Relaxed structures from a DFT study of the reaction O-H* + AlMe2(OiPr) → O-AlMe(OiPr)* + CH4 (first ligand exchange) on amorphous InGaZnO4 with 6.9 OH per nm²

They can include metastable forms, forms that only their symmetry keeps from distorting, and reference structures, such as a clean host or a free molecule. Many lattices were held, and may come from another functional. Learned potentials proposed many of the starting structures, and made any amorphous part.

A slab (12 Ga, 14 H, 12 In, 55 O and 12 Zn atoms), relaxed in r2SCAN+rVV10 with the first 49 atoms held:
105
Lattice="10.829 0 0 0.3179 10.7511 0 0 0 27.5" pbc="T T F"
H 6.159 1.301 6.038
H 9.985 6.903 6
O 6.706 1.677 6.732
H 1.831 8.44 6.737
O 10.09 6.826 6.95
O 8.868 9.608 7.05
H 6.772 5.285 7.134
O 2.513 8.651 7.381
H 3.297 10.146 7.561
Zn 3.717 7.121 7.902
Zn 6.086 3.032 8.03
O 6.423 4.947 7.963
O 2.601 5.678 8.016
In 7.698 0.346 8.124
Zn 0.766 6.134 8.088
Ga 9.493 8.29 8.071
O 3.888 10.652 8.162
O 5.386 7.717 8.442
O 4.489 2.702 9.114
O 0.259 7.92 9.051
O 1.716 3.176 9.243
Zn 1.709 9.127 9.236
Ga 4.83 9.322 9.173
O 7.258 2.042 9.269
In 2.622 1.39 9.402
H 9.552 5.044 9.396
O 10.501 5.272 9.447
O 6.345 10.305 9.376
O 8.415 7.617 9.45
In 3.377 4.463 9.578
In 6.727 6.307 9.645
O 9.246 10.389 9.787
O 0.994 0.127 9.881
O 3.435 8.629 10.243
In 5.629 1.426 10.6
O 8.09 4.944 10.619
O 4.987 5.459 10.582
Ga 10.218 0.599 10.681
O 9.913 2.411 10.734
Zn 8.079 2.971 10.749
In 10.23 7.105 10.838
In 7.68 9.351 10.783
In 0.573 3.853 10.89
O 3.678 0.929 11.12
O 2.184 5.177 11.183
Zn 4.381 7.154 11.381
O 6.287 7.765 11.385
O 6.467 2.804 11.964
Zn 2.419 8.977 11.968
O 0.567 8.506 11.88
O 6.585 0.074 11.979
O 1.539 2.362 12.125
O 10.404 5.534 12.222
Zn 5.664 4.576 12.298
Ga 8.675 4.974 12.444
O 8.773 8.313 12.439
O 9.955 0.347 12.529
Ga 2.891 1.195 12.872
O 3.294 7.318 12.905
Ga 7.122 7.546 13.097
Ga 10.28 9.336 13.09
O 8.9 3.286 13.205
O 7.174 5.711 13.226
In 2.285 5.436 13.284
O 3.033 10.109 13.334
In 10.752 2.177 13.456
In 6.534 1.262 13.605
O 4.25 4.614 13.67
O 4.443 1.649 13.897
O 5.992 8.502 14.185
Zn 4.091 8.615 14.153
O 1.635 1.344 14.472
O 0.955 4.074 14.54
Ga 4.719 3.247 14.781
O 1.298 6.615 14.838
O 10.81 9.627 14.839
O 6.59 2.938 15.033
Ga 8.394 3.349 15.016
O 7.423 0.051 15.085
Zn 1.894 10.298 15.2
H 1.851 7.287 15.296
O 8.369 7.918 15.421
O 9.745 2.114 15.469
O 9.104 4.935 15.555
Ga 7.02 9.183 15.571
Zn 9.229 0.309 15.749
O 2.91 8.683 15.746
Ga 0.188 5.364 15.764
In 1.484 2.566 16.117
Zn 10.273 8.41 16.233
O 3.611 3.182 16.302
Ga 8.441 6.394 16.497
H 3.389 8.754 16.581
H 3.697 3.944 16.888
O 1.41 0.672 17.034
O 10.267 6.679 16.972
O 6.059 9.047 17.116
O 0.958 4.296 17.208
O 9.957 10.031 17.364
O 7.015 6.106 17.538
H 0.632 0.418 17.551
H 5.97 9.883 17.584
H 6.549 6.947 17.664
H 0.475 4.343 18.039
H 9.304 9.953 18.066

A slab (1 Al, 5 C, 12 Ga, 27 H, 12 In, 56 O and 12 Zn atoms), relaxed in r2SCAN+rVV10 with the first 49 atoms held:
125
Lattice="10.829 0 0 0.3179 10.7511 0 0 0 27.5" pbc="T T F"
H 6.159 1.301 6.038
H 9.985 6.903 6
O 6.706 1.677 6.732
H 1.831 8.44 6.737
O 10.09 6.826 6.95
O 8.868 9.608 7.05
H 6.772 5.285 7.134
O 2.513 8.651 7.381
H 3.297 10.146 7.561
Zn 3.717 7.121 7.902
Zn 6.086 3.032 8.03
O 6.423 4.947 7.963
O 2.601 5.678 8.016
In 7.698 0.346 8.124
Zn 0.766 6.134 8.088
Ga 9.493 8.29 8.071
O 3.888 10.652 8.162
O 5.386 7.717 8.442
O 4.489 2.702 9.114
O 0.259 7.92 9.051
O 1.716 3.176 9.243
Zn 1.709 9.127 9.236
Ga 4.83 9.322 9.173
O 7.258 2.042 9.269
In 2.622 1.39 9.402
H 9.552 5.044 9.396
O 10.501 5.272 9.447
O 6.345 10.305 9.376
O 8.415 7.617 9.45
In 3.377 4.463 9.578
In 6.727 6.307 9.645
O 9.246 10.389 9.787
O 0.994 0.127 9.881
O 3.435 8.629 10.243
In 5.629 1.426 10.6
O 8.09 4.944 10.619
O 4.987 5.459 10.582
Ga 10.218 0.599 10.681
O 9.913 2.411 10.734
Zn 8.079 2.971 10.749
In 10.23 7.105 10.838
In 7.68 9.351 10.783
In 0.573 3.853 10.89
O 3.678 0.929 11.12
O 2.184 5.177 11.183
Zn 4.381 7.154 11.381
O 6.287 7.765 11.385
O 6.467 2.804 11.964
Zn 2.419 8.977 11.968
O 0.559 8.516 11.876
O 6.565 0.061 11.979
O 1.555 2.374 12.135
O 10.408 5.539 12.215
Zn 5.654 4.558 12.282
Ga 8.683 4.976 12.439
O 9.968 0.341 12.535
O 8.764 8.311 12.468
Ga 2.908 1.193 12.887
O 3.285 7.304 12.902
Ga 7.105 7.554 13.06
Ga 10.284 9.331 13.111
O 8.924 3.304 13.212
O 7.191 5.722 13.236
In 2.271 5.426 13.297
O 3.069 10.097 13.327
In 10.768 2.177 13.463
In 6.524 1.232 13.617
O 4.29 4.659 13.694
O 4.451 1.707 13.907
O 5.987 8.404 14.222
Zn 4.073 8.585 14.178
O 1.627 1.295 14.465
O 0.94 4.061 14.545
Ga 4.804 3.302 14.819
O 1.221 6.603 14.818
O 10.754 9.53 14.881
O 6.651 2.862 15.039
Ga 8.44 3.344 15.025
O 7.775 10.705 15.019
H 5.769 5.852 15.116
Zn 1.858 10.251 15.222
H 1.758 7.273 15.297
O 9.753 2.09 15.465
O 9.074 4.979 15.612
Ga 6.921 9.195 15.628
Zn 9.228 0.283 15.745
O 2.889 8.649 15.749
Ga 0.174 5.352 15.814
O 8.213 7.86 15.792
O 6.047 5.592 16.007
In 1.555 2.538 16.1
O 3.663 3.205 16.312
Ga 7.767 6.144 16.295
Zn 10.109 8.349 16.34
H 3.419 8.782 16.548
H 3.693 4.013 16.84
O 5.688 9.411 16.946
O 1.448 0.644 17.022
O 10.53 6.676 17.14
O 0.997 4.235 17.179
H 5.631 10.328 17.235
O 9.971 10.046 17.368
H 0.666 0.405 17.543
H 6.187 4.071 17.907
H 0.596 4.273 18.06
H 5.381 6.537 18.125
O 8.071 5.996 18.159
H 9.413 10.018 18.151
Al 9.781 6.411 18.737
C 6.646 4.178 18.894
H 7.516 3.518 18.953
C 7.054 5.619 19.131
C 5.899 6.597 19.086
H 6.25 7.622 19.221
H 10.155 3.834 19.377
H 8.742 8.649 19.535
H 5.922 3.859 19.648
C 10.403 4.83 19.77
C 9.621 8.053 19.819
H 10.498 8.707 19.763
H 5.186 6.367 19.884
H 0.642 4.832 20.026
H 7.55 5.696 20.109
H 9.889 4.877 20.74
H 9.484 7.812 20.88

A slab (1 Al, 5 C, 12 Ga, 27 H, 12 In, 56 O and 12 Zn atoms), relaxed in r2SCAN+rVV10 with the first 49 atoms held:
125
Lattice="10.829 0 0 0.3179 10.7511 0 0 0 27.5" pbc="T T F"
H 6.159 1.301 6.038
H 9.985 6.903 6
O 6.706 1.677 6.732
H 1.831 8.44 6.737
O 10.09 6.826 6.95
O 8.868 9.608 7.05
H 6.772 5.285 7.134
O 2.513 8.651 7.381
H 3.297 10.146 7.561
Zn 3.717 7.121 7.902
Zn 6.086 3.032 8.03
O 6.423 4.947 7.963
O 2.601 5.678 8.016
In 7.698 0.346 8.124
Zn 0.766 6.134 8.088
Ga 9.493 8.29 8.071
O 3.888 10.652 8.162
O 5.386 7.717 8.442
O 4.489 2.702 9.114
O 0.259 7.92 9.051
O 1.716 3.176 9.243
Zn 1.709 9.127 9.236
Ga 4.83 9.322 9.173
O 7.258 2.042 9.269
In 2.622 1.39 9.402
H 9.552 5.044 9.396
O 10.501 5.272 9.447
O 6.345 10.305 9.376
O 8.415 7.617 9.45
In 3.377 4.463 9.578
In 6.727 6.307 9.645
O 9.246 10.389 9.787
O 0.994 0.127 9.881
O 3.435 8.629 10.243
In 5.629 1.426 10.6
O 8.09 4.944 10.619
O 4.987 5.459 10.582
Ga 10.218 0.599 10.681
O 9.913 2.411 10.734
Zn 8.079 2.971 10.749
In 10.23 7.105 10.838
In 7.68 9.351 10.783
In 0.573 3.853 10.89
O 3.678 0.929 11.12
O 2.184 5.177 11.183
Zn 4.381 7.154 11.381
O 6.287 7.765 11.385
O 6.467 2.804 11.964
Zn 2.419 8.977 11.968
O 0.559 8.517 11.875
O 6.567 0.061 11.978
O 1.551 2.322 12.103
O 10.397 5.546 12.207
Zn 5.648 4.555 12.293
Ga 8.68 4.975 12.443
O 9.971 0.354 12.54
O 8.76 8.32 12.475
Ga 2.906 1.193 12.891
O 3.289 7.306 12.905
Ga 7.1 7.56 13.06
Ga 10.283 9.346 13.098
O 8.913 3.3 13.212
In 2.268 5.424 13.294
O 7.197 5.73 13.261
O 3.04 10.101 13.342
In 10.795 2.199 13.472
In 6.552 1.252 13.603
O 4.298 4.654 13.715
O 4.466 1.679 13.897
O 5.987 8.419 14.23
Zn 4.069 8.587 14.178
O 0.924 4.066 14.41
O 1.654 1.338 14.516
Ga 4.768 3.264 14.825
O 1.236 6.589 14.846
O 10.771 9.537 14.872
O 6.641 2.873 15.048
Ga 8.439 3.334 15.025
O 7.808 10.708 14.986
H 5.729 5.815 15.156
Zn 1.872 10.271 15.221
H 1.78 7.241 15.336
O 9.749 2.081 15.464
O 9.081 4.964 15.627
Ga 6.951 9.211 15.607
Zn 9.256 0.275 15.744
Ga 0.249 5.254 15.819
O 8.227 7.852 15.772
O 2.913 8.666 15.766
O 6.032 5.644 16.062
In 1.483 2.547 16.183
Ga 7.775 6.135 16.222
O 3.661 3.177 16.332
Zn 10.129 8.326 16.254
H 3.425 8.796 16.575
H 3.634 4.019 16.806
O 1.385 0.585 17.032
O 5.851 9.461 17.037
O 10.575 6.692 17.123
O 0.876 4.184 17.189
H 5.663 10.399 17.153
O 9.822 9.971 17.39
H 0.644 0.341 17.601
H 6.092 4.21 17.903
H 9.053 9.936 17.969
H 5.471 6.716 18.096
O 8.113 5.999 18.161
Al 9.809 6.351 18.613
H 10.739 4.466 18.663
H 7.376 3.557 18.942
C 6.559 4.282 18.889
C 7.059 5.692 19.131
C 5.977 6.747 19.064
H 6.391 7.748 19.199
H 5.814 4.015 19.644
H 10.297 3.184 19.669
C 10.331 4.275 19.705
H 5.239 6.565 19.85
H 9.323 4.595 19.983
H 9.889 8.471 19.989
H 7.544 5.748 20.116
C 10.107 7.418 20.202
H 0.215 4.602 20.459
H 0.328 7.377 20.51
H 9.502 7.123 21.064

A slab (1 Al, 5 C, 12 Ga, 27 H, 12 In, 56 O and 12 Zn atoms), relaxed in r2SCAN+rVV10 with the first 49 atoms held:
125
Lattice="10.829 0 0 0.3179 10.7511 0 0 0 27.5" pbc="T T F"
H 6.159 1.301 6.038
H 9.985 6.903 6
O 6.706 1.677 6.732
H 1.831 8.44 6.737
O 10.09 6.826 6.95
O 8.868 9.608 7.05
H 6.772 5.285 7.134
O 2.513 8.651 7.381
H 3.297 10.146 7.561
Zn 3.717 7.121 7.902
Zn 6.086 3.032 8.03
O 6.423 4.947 7.963
O 2.601 5.678 8.016
In 7.698 0.346 8.124
Zn 0.766 6.134 8.088
Ga 9.493 8.29 8.071
O 3.888 10.652 8.162
O 5.386 7.717 8.442
O 4.489 2.702 9.114
O 0.259 7.92 9.051
O 1.716 3.176 9.243
Zn 1.709 9.127 9.236
Ga 4.83 9.322 9.173
O 7.258 2.042 9.269
In 2.622 1.39 9.402
H 9.552 5.044 9.396
O 10.501 5.272 9.447
O 6.345 10.305 9.376
O 8.415 7.617 9.45
In 3.377 4.463 9.578
In 6.727 6.307 9.645
O 9.246 10.389 9.787
O 0.994 0.127 9.881
O 3.435 8.629 10.243
In 5.629 1.426 10.6
O 8.09 4.944 10.619
O 4.987 5.459 10.582
Ga 10.218 0.599 10.681
O 9.913 2.411 10.734
Zn 8.079 2.971 10.749
In 10.23 7.105 10.838
In 7.68 9.351 10.783
In 0.573 3.853 10.89
O 3.678 0.929 11.12
O 2.184 5.177 11.183
Zn 4.381 7.154 11.381
O 6.287 7.765 11.385
O 6.467 2.804 11.964
Zn 2.419 8.977 11.968
O 0.549 8.524 11.884
O 6.553 0.051 11.99
O 1.534 2.332 12.11
O 10.398 5.538 12.207
Zn 5.663 4.559 12.294
Ga 8.674 4.986 12.438
O 9.952 0.336 12.537
O 8.749 8.309 12.506
Ga 2.885 1.198 12.89
O 3.332 7.341 12.914
Ga 7.077 7.541 13.062
Ga 10.281 9.33 13.136
O 8.907 3.294 13.18
O 7.16 5.709 13.212
In 2.334 5.444 13.259
O 3.023 10.119 13.338
In 10.753 2.166 13.448
In 6.521 1.235 13.622
O 4.29 4.644 13.699
O 4.436 1.672 13.912
Zn 4.082 8.647 14.197
O 6.004 8.333 14.309
O 0.976 4.085 14.444
O 1.608 1.37 14.522
O 1.182 6.683 14.604
Ga 4.726 3.263 14.82
O 10.714 9.582 14.919
O 6.609 2.897 15.023
Ga 8.394 3.41 14.98
O 7.742 10.697 15.049
H 1.685 7.33 15.142
Zn 1.83 10.333 15.272
O 9.06 5.111 15.365
O 9.705 2.151 15.457
Ga 10.98 5.397 15.552
H 5.863 6.002 15.556
O 2.855 8.715 15.744
Ga 6.893 9.196 15.709
Zn 9.194 0.334 15.752
In 1.361 2.653 16.162
O 8.185 7.938 16.174
O 3.551 3.246 16.3
O 6.228 5.607 16.362
Ga 7.97 6.144 16.502
Zn 10.112 8.452 16.452
H 3.386 8.823 16.547
H 3.712 3.993 16.891
O 5.568 9.521 16.917
O 10.669 6.736 16.965
O 1.343 0.739 17.06
H 5.451 10.464 17.07
O 0.5 4.279 17.154
O 9.898 10.154 17.453
H 0.598 0.501 17.63
H 6.785 3.551 17.58
H 8.363 2.815 17.972
H 9.189 10.13 18.103
O 8.699 5.442 18.154
Al 10.557 5.494 18.209
C 7.495 3.34 18.386
H 6.08 5.707 18.799
H 10.495 2.405 19.011
H 7.007 2.669 19.1
C 7.921 4.623 19.074
C 6.76 5.431 19.611
H 10.399 0.79 19.755
C 10.603 1.845 19.941
H 8.61 4.386 19.895
C 0.34 5.663 20.046
H 1.396 5.952 20.079
H 7.117 6.341 20.099
H 0.793 1.959 20.309
H 6.201 4.843 20.345
H 0.254 4.729 20.61
H 10.611 6.427 20.6
H 9.901 2.228 20.683

A slab (1 Al, 5 C, 12 Ga, 27 H, 12 In, 56 O and 12 Zn atoms), relaxed in r2SCAN+rVV10 with the first 49 atoms held:
125
Lattice="10.829 0 0 0.3179 10.7511 0 0 0 27.5" pbc="T T F"
H 6.159 1.301 6.038
H 9.985 6.903 6
O 6.706 1.677 6.732
H 1.831 8.44 6.737
O 10.09 6.826 6.95
O 8.868 9.608 7.05
H 6.772 5.285 7.134
O 2.513 8.651 7.381
H 3.297 10.146 7.561
Zn 3.717 7.121 7.902
Zn 6.086 3.032 8.03
O 6.423 4.947 7.963
O 2.601 5.678 8.016
In 7.698 0.346 8.124
Zn 0.766 6.134 8.088
Ga 9.493 8.29 8.071
O 3.888 10.652 8.162
O 5.386 7.717 8.442
O 4.489 2.702 9.114
O 0.259 7.92 9.051
O 1.716 3.176 9.243
Zn 1.709 9.127 9.236
Ga 4.83 9.322 9.173
O 7.258 2.042 9.269
In 2.622 1.39 9.402
H 9.552 5.044 9.396
O 10.501 5.272 9.447
O 6.345 10.305 9.376
O 8.415 7.617 9.45
In 3.377 4.463 9.578
In 6.727 6.307 9.645
O 9.246 10.389 9.787
O 0.994 0.127 9.881
O 3.435 8.629 10.243
In 5.629 1.426 10.6
O 8.09 4.944 10.619
O 4.987 5.459 10.582
Ga 10.218 0.599 10.681
O 9.913 2.411 10.734
Zn 8.079 2.971 10.749
In 10.23 7.105 10.838
In 7.68 9.351 10.783
In 0.573 3.853 10.89
O 3.678 0.929 11.12
O 2.184 5.177 11.183
Zn 4.381 7.154 11.381
O 6.287 7.765 11.385
O 6.467 2.804 11.964
Zn 2.419 8.977 11.968
O 0.56 8.516 11.876
O 6.567 0.063 11.978
O 1.557 2.375 12.136
O 10.408 5.539 12.215
Zn 5.654 4.559 12.281
Ga 8.684 4.974 12.44
O 9.97 0.343 12.536
O 8.766 8.312 12.467
Ga 2.912 1.193 12.888
O 3.285 7.305 12.902
Ga 7.107 7.554 13.06
Ga 10.285 9.333 13.111
O 8.926 3.303 13.214
O 7.192 5.722 13.236
In 2.273 5.426 13.297
O 3.069 10.097 13.327
In 10.773 2.177 13.466
In 6.533 1.237 13.614
O 4.292 4.658 13.694
O 4.457 1.706 13.906
O 5.988 8.409 14.218
Zn 4.075 8.587 14.177
O 1.634 1.298 14.468
O 0.944 4.062 14.547
Ga 4.809 3.301 14.818
O 1.223 6.605 14.818
O 10.758 9.531 14.881
O 6.656 2.865 15.04
Ga 8.444 3.345 15.028
O 7.783 10.707 15.014
H 5.774 5.847 15.107
Zn 1.861 10.253 15.225
H 1.761 7.275 15.296
O 9.758 2.091 15.468
O 9.077 4.98 15.614
Ga 6.927 9.198 15.621
Zn 9.233 0.285 15.747
O 2.891 8.65 15.749
Ga 0.177 5.354 15.815
O 8.217 7.859 15.778
O 6.048 5.594 16.001
In 1.563 2.543 16.103
O 3.67 3.207 16.314
Ga 7.768 6.146 16.291
Zn 10.11 8.347 16.335
H 3.421 8.78 16.549
H 3.702 4.017 16.84
O 5.699 9.408 16.944
O 1.451 0.647 17.024
O 10.527 6.677 17.142
O 0.999 4.238 17.182
H 5.646 10.322 17.243
O 9.969 10.041 17.367
H 0.672 0.41 17.549
H 6.207 4.055 17.882
H 0.595 4.274 18.061
H 5.374 6.516 18.107
H 9.409 10.011 18.148
O 8.064 6.004 18.157
Al 9.774 6.415 18.737
H 7.538 3.513 18.931
C 6.66 4.162 18.872
C 7.047 5.607 19.121
C 5.878 6.569 19.076
H 6.213 7.597 19.23
H 10.163 3.836 19.381
H 8.734 8.65 19.544
H 5.936 3.828 19.62
C 10.397 4.837 19.773
C 9.617 8.057 19.82
H 10.492 8.713 19.757
H 5.159 6.316 19.86
H 0.634 4.852 20.036
H 7.536 5.684 20.102
H 9.876 4.88 20.739
H 9.489 7.816 20.883

A slab (1 Al, 5 C, 12 Ga, 27 H, 12 In, 56 O and 12 Zn atoms), relaxed in r2SCAN+rVV10 with the first 49 atoms held:
125
Lattice="10.829 0 0 0.3179 10.7511 0 0 0 27.5" pbc="T T F"
H 6.159 1.301 6.038
H 9.985 6.903 6
O 6.706 1.677 6.732
H 1.831 8.44 6.737
O 10.09 6.826 6.95
O 8.868 9.608 7.05
H 6.772 5.285 7.134
O 2.513 8.651 7.381
H 3.297 10.146 7.561
Zn 3.717 7.121 7.902
Zn 6.086 3.032 8.03
O 6.423 4.947 7.963
O 2.601 5.678 8.016
In 7.698 0.346 8.124
Zn 0.766 6.134 8.088
Ga 9.493 8.29 8.071
O 3.888 10.652 8.162
O 5.386 7.717 8.442
O 4.489 2.702 9.114
O 0.259 7.92 9.051
O 1.716 3.176 9.243
Zn 1.709 9.127 9.236
Ga 4.83 9.322 9.173
O 7.258 2.042 9.269
In 2.622 1.39 9.402
H 9.552 5.044 9.396
O 10.501 5.272 9.447
O 6.345 10.305 9.376
O 8.415 7.617 9.45
In 3.377 4.463 9.578
In 6.727 6.307 9.645
O 9.246 10.389 9.787
O 0.994 0.127 9.881
O 3.435 8.629 10.243
In 5.629 1.426 10.6
O 8.09 4.944 10.619
O 4.987 5.459 10.582
Ga 10.218 0.599 10.681
O 9.913 2.411 10.734
Zn 8.079 2.971 10.749
In 10.23 7.105 10.838
In 7.68 9.351 10.783
In 0.573 3.853 10.89
O 3.678 0.929 11.12
O 2.184 5.177 11.183
Zn 4.381 7.154 11.381
O 6.287 7.765 11.385
O 6.467 2.804 11.964
Zn 2.419 8.977 11.968
O 0.559 8.516 11.877
O 6.565 0.06 11.981
O 1.555 2.373 12.132
O 10.409 5.539 12.215
Zn 5.655 4.56 12.285
Ga 8.685 4.975 12.439
O 9.968 0.341 12.536
O 8.763 8.308 12.472
Ga 2.911 1.192 12.887
O 3.287 7.306 12.903
Ga 7.102 7.546 13.056
Ga 10.284 9.332 13.113
O 8.924 3.301 13.205
O 7.191 5.716 13.235
In 2.276 5.428 13.298
O 3.075 10.096 13.325
In 10.771 2.179 13.462
In 6.531 1.237 13.616
O 4.294 4.663 13.7
O 4.455 1.707 13.906
O 5.993 8.386 14.232
Zn 4.078 8.585 14.179
O 1.629 1.295 14.461
O 0.948 4.063 14.543
Ga 4.807 3.301 14.817
O 1.229 6.609 14.825
O 10.757 9.53 14.882
O 6.655 2.87 15.034
Ga 8.443 3.353 15.019
O 7.781 10.705 15.018
H 5.793 5.88 15.2
Zn 1.866 10.253 15.222
H 1.768 7.279 15.303
O 9.754 2.097 15.462
O 9.089 4.991 15.583
Ga 6.916 9.202 15.63
Zn 9.234 0.287 15.741
Ga 0.18 5.358 15.813
O 2.89 8.65 15.75
O 8.214 7.888 15.863
In 1.565 2.541 16.096
O 6.091 5.606 16.079
O 3.671 3.208 16.314
Ga 7.818 6.151 16.333
Zn 10.124 8.365 16.361
H 3.434 8.798 16.538
H 3.702 4.022 16.833
O 5.628 9.452 16.891
O 1.468 0.651 17.022
O 10.5 6.673 17.145
O 0.996 4.239 17.169
H 5.591 10.364 17.198
O 10.02 10.077 17.369
H 0.675 0.409 17.526
H 0.638 4.297 18.067
O 8.1 5.871 18.194
H 9.473 10.053 18.16
H 5.872 7.36 18.288
H 6.309 4.896 18.398
Al 9.785 6.419 18.765
C 6.91 5.589 18.996
C 6.123 6.862 19.227
H 8.712 8.709 19.391
H 10.433 3.945 19.59
H 5.186 6.629 19.743
C 10.66 4.993 19.836
H 6.691 7.559 19.85
C 9.544 8.101 19.772
H 10.442 8.729 19.787
H 0.923 5.095 19.889
H 7.905 4.014 20.103
C 7.317 4.915 20.288
H 6.42 4.633 20.846
H 9.298 7.891 20.821
H 10.317 5.11 20.872
H 7.901 5.593 20.918

A slab (1 Al, 5 C, 12 Ga, 27 H, 12 In, 56 O and 12 Zn atoms), relaxed in r2SCAN+rVV10 with the first 49 atoms held:
125
Lattice="10.829 0 0 0.3179 10.7511 0 0 0 27.5" pbc="T T F"
H 6.159 1.301 6.038
H 9.985 6.903 6
O 6.706 1.677 6.732
H 1.831 8.44 6.737
O 10.09 6.826 6.95
O 8.868 9.608 7.05
H 6.772 5.285 7.134
O 2.513 8.651 7.381
H 3.297 10.146 7.561
Zn 3.717 7.121 7.902
Zn 6.086 3.032 8.03
O 6.423 4.947 7.963
O 2.601 5.678 8.016
In 7.698 0.346 8.124
Zn 0.766 6.134 8.088
Ga 9.493 8.29 8.071
O 3.888 10.652 8.162
O 5.386 7.717 8.442
O 4.489 2.702 9.114
O 0.259 7.92 9.051
O 1.716 3.176 9.243
Zn 1.709 9.127 9.236
Ga 4.83 9.322 9.173
O 7.258 2.042 9.269
In 2.622 1.39 9.402
H 9.552 5.044 9.396
O 10.501 5.272 9.447
O 6.345 10.305 9.376
O 8.415 7.617 9.45
In 3.377 4.463 9.578
In 6.727 6.307 9.645
O 9.246 10.389 9.787
O 0.994 0.127 9.881
O 3.435 8.629 10.243
In 5.629 1.426 10.6
O 8.09 4.944 10.619
O 4.987 5.459 10.582
Ga 10.218 0.599 10.681
O 9.913 2.411 10.734
Zn 8.079 2.971 10.749
In 10.23 7.105 10.838
In 7.68 9.351 10.783
In 0.573 3.853 10.89
O 3.678 0.929 11.12
O 2.184 5.177 11.183
Zn 4.381 7.154 11.381
O 6.287 7.765 11.385
O 6.467 2.804 11.964
Zn 2.419 8.977 11.968
O 0.56 8.519 11.872
O 6.574 0.067 11.975
O 1.551 2.372 12.136
O 10.402 5.541 12.216
Zn 5.646 4.552 12.276
Ga 8.676 4.978 12.438
O 9.967 0.347 12.536
O 8.766 8.313 12.465
Ga 2.907 1.19 12.888
O 3.288 7.303 12.904
Ga 7.105 7.563 13.066
Ga 10.285 9.336 13.106
O 8.925 3.326 13.244
O 7.18 5.726 13.231
In 2.276 5.423 13.298
O 3.063 10.093 13.333
In 10.766 2.185 13.472
In 6.534 1.234 13.614
O 4.281 4.631 13.682
O 4.454 1.686 13.906
O 5.994 8.448 14.209
Zn 4.078 8.578 14.18
O 1.63 1.3 14.467
O 0.94 4.06 14.546
Ga 4.798 3.282 14.816
O 1.219 6.604 14.813
O 10.767 9.539 14.873
O 6.649 2.859 15.031
H 6.064 5.689 15.003
O 7.788 10.715 15.019
Ga 8.434 3.354 15.058
Zn 1.863 10.251 15.215
H 1.763 7.268 15.291
O 9.758 2.094 15.476
Ga 6.954 9.193 15.618
Zn 9.238 0.288 15.748
O 9.085 4.95 15.733
O 8.254 7.859 15.733
Ga 0.188 5.344 15.823
O 2.891 8.645 15.75
O 6.153 5.581 15.963
In 1.56 2.534 16.107
O 3.669 3.191 16.314
Zn 10.139 8.343 16.314
Ga 7.823 6.184 16.387
H 3.397 8.759 16.566
H 3.698 4.004 16.837
O 1.452 0.637 17.024
O 5.795 9.353 17.01
O 10.541 6.676 17.135
O 1.048 4.246 17.181
H 5.706 10.269 17.292
O 9.965 10.03 17.361
H 0.673 0.399 17.548
H 5.365 6.825 17.763
H 0.621 4.266 18.051
H 9.407 10.008 18.143
O 8.043 6.267 18.28
H 5.531 5.292 18.646
C 5.617 6.381 18.725
Al 9.853 6.442 18.764
H 9.962 3.817 19.203
C 7.002 6.77 19.19
H 7.084 7.864 19.184
H 4.893 6.736 19.464
H 10.944 8.667 19.511
C 10.328 4.74 19.674
H 0.562 4.603 19.914
C 10.104 8.06 19.869
H 9.231 8.725 19.922
H 7.235 5.138 20.578
C 7.275 6.231 20.581
H 9.833 4.766 20.653
H 10.335 7.795 20.909
H 8.246 6.548 20.965
H 6.51 6.603 21.267
